Relaxed surfaces of Pt7Ge (Fm-3m)

Miller indices refer to the conventional cell with roughly a = 7.8 Å. A slab's termination, or an adsorbate's site, needn't be the most stable one. Unless it was free, the lattice is the bulk crystal's, which may come from another functional.

A (111) slab (3 Ge and 21 Pt atoms), relaxed in r2SCAN with the first 8 atoms held:
24
Lattice="5.5695 0 0 -2.7848 4.8234 0 0 0 25.5888" pbc="T T F"
Pt 0 1.608 11.658
Ge 2.785 1.608 11.658
Pt -1.392 4.019 11.658
Pt 1.392 4.019 11.658
Pt 1.392 0.804 13.931
Pt 4.177 0.804 13.931
Pt 0 3.216 13.931
Pt 2.785 3.216 13.931
Pt 1.386 0.8 7.114
Pt 4.184 0.8 7.114
Ge 0 3.216 7.148
Pt 2.785 3.223 7.114
Pt 0 0 9.399
Pt -1.391 2.412 9.387
Pt 1.391 2.412 9.387
Pt 0 4.822 9.387
Pt 2.785 0 16.173
Pt -1.392 2.412 16.173
Pt 1.392 2.412 16.173
Ge 0 0 16.504
Pt 0 1.606 18.513
Pt 2.785 1.608 18.491
Pt -1.394 4.021 18.513
Pt 1.394 4.021 18.513

A (110) slab (4 Ge and 28 Pt atoms), relaxed in r2SCAN with the first 12 atoms held:
32
Lattice="5.5695 0 0 0 7.8765 0 0 0 25.3591" pbc="T T F"
Pt 1.392 1.969 11.287
Pt 4.177 1.969 11.287
Pt 1.392 5.907 11.287
Pt 4.177 5.907 11.287
Pt 0 0 12.68
Pt 2.785 0 12.68
Ge 0 3.938 12.68
Pt 2.785 3.938 12.68
Pt 1.392 1.969 14.072
Pt 4.177 1.969 14.072
Pt 1.392 5.907 14.072
Pt 4.177 5.907 14.072
Pt 0 0 7.399
Pt 2.785 0 7.574
Pt 1.374 2.067 8.481
Pt 4.196 2.067 8.481
Pt 1.374 5.809 8.481
Pt 4.196 5.809 8.481
Pt 0 3.938 9.837
Pt 2.785 3.938 9.779
Pt 0 0 10.007
Ge 2.785 0 10.013
Pt 0 3.938 15.443
Pt 2.785 3.938 15.373
Pt 0 0 15.487
Pt 1.377 1.915 16.834
Pt 4.192 1.915 16.834
Pt 1.377 5.962 16.834
Pt 4.192 5.962 16.834
Ge 2.785 0 17.329
Ge 0 3.938 17.984
Pt 2.785 3.938 18.026

A (331) slab (6 Ge and 42 Pt atoms), relaxed in r2SCAN with the first 20 atoms held:
48
Lattice="5.5695 0 0 2.7848 12.1385 0 0 0 25.062" pbc="T T F"
Pt 2.785 4.472 10.724
Pt 5.57 4.472 10.724
Pt 4.177 10.541 10.724
Pt 6.962 10.541 10.724
Ge 2.785 0.639 11.627
Pt 5.57 0.639 11.627
Pt 4.177 6.708 11.627
Pt 6.962 6.708 11.627
Pt 1.392 2.875 12.531
Pt 4.177 2.875 12.531
Pt 2.785 8.944 12.531
Pt 5.57 8.944 12.531
Pt 2.785 5.111 13.434
Ge 5.57 5.111 13.434
Pt 4.177 11.18 13.434
Pt 6.962 11.18 13.434
Pt 2.785 1.278 14.338
Pt 5.57 1.278 14.338
Pt 4.177 7.347 14.338
Pt 6.962 7.347 14.338
Pt 1.517 1.715 7.32
Pt 4.363 2.024 7.376
Pt 2.655 3.993 8.021
Ge 5.7 4.039 8.005
Ge 2.883 7.884 8.01
Pt 4.224 9.872 8.139
Pt 7.013 9.819 8.156
Pt 2.813 12.103 8.774
Pt 5.636 12.099 8.848
Pt 4.238 6.04 8.855
Pt 6.984 6.195 8.923
Pt 5.552 8.26 9.838
Pt 1.382 2.205 9.901
Pt 4.144 2.177 9.949
Ge 2.775 9.482 15.085
Pt 5.593 9.588 15.143
Pt 1.352 3.555 15.234
Pt 4.103 3.441 15.446
Pt 5.51 5.614 16.158
Pt 2.741 5.664 16.196
Pt 4.187 11.791 16.194
Pt 6.912 11.957 16.336
Ge 2.721 1.837 16.889
Pt 5.782 1.897 16.98
Pt 4.155 7.726 17.075
Pt 6.897 7.708 17.092
Pt 2.727 9.948 17.475
Pt 5.542 9.934 17.705

A (211) slab (7 Ge and 49 Pt atoms), relaxed in r2SCAN with the first 24 atoms held:
56
Lattice="5.5695 0 0 0 13.6425 0 0 0 24.6706" pbc="T T F"
Pt 0 0 10.326
Pt 2.785 0 10.326
Ge 0 6.821 10.326
Pt 2.785 6.821 10.326
Pt 1.392 4.548 11.129
Pt 4.177 4.548 11.129
Pt 1.392 11.369 11.129
Pt 4.177 11.369 11.129
Pt 0 2.274 11.933
Ge 2.785 2.274 11.933
Pt 0 9.095 11.933
Pt 2.785 9.095 11.933
Pt 1.392 0 12.737
Pt 4.177 0 12.737
Pt 1.392 6.821 12.737
Pt 4.177 6.821 12.737
Pt 0 4.548 13.541
Pt 2.785 4.548 13.541
Ge 0 11.369 13.541
Pt 2.785 11.369 13.541
Pt 1.392 2.274 14.345
Pt 4.177 2.274 14.345
Pt 1.392 9.095 14.345
Pt 4.177 9.095 14.345
Ge 0 2.141 7.347
Pt 2.785 2.08 7.306
Pt 0 8.974 7.321
Pt 2.785 9.153 7.296
Ge 2.785 11.531 7.351
Pt 1.379 13.452 7.912
Pt 4.191 13.452 7.912
Pt 1.375 6.757 7.96
Pt 4.195 6.757 7.96
Pt 0 4.445 8.517
Pt 2.785 4.561 8.568
Pt 0 11.289 8.694
Pt 1.394 2.293 9.562
Pt 4.176 2.293 9.562
Pt 1.4 9.123 9.608
Pt 4.17 9.123 9.608
Pt 0 6.784 15.04
Pt 0 13.546 15.039
Ge 2.785 6.677 15.143
Pt 2.785 13.62 15.1
Pt 1.374 4.543 16.074
Pt 4.195 4.543 16.074
Pt 1.391 11.442 16.126
Pt 4.179 11.442 16.126
Ge 0 2.39 16.741
Pt 2.785 2.392 16.76
Pt 0 9.262 16.767
Pt 2.785 9.298 16.815
Pt 1.429 7.036 17.258
Pt 4.14 7.036 17.258
Pt 1.358 0.257 17.358
Pt 4.212 0.257 17.358
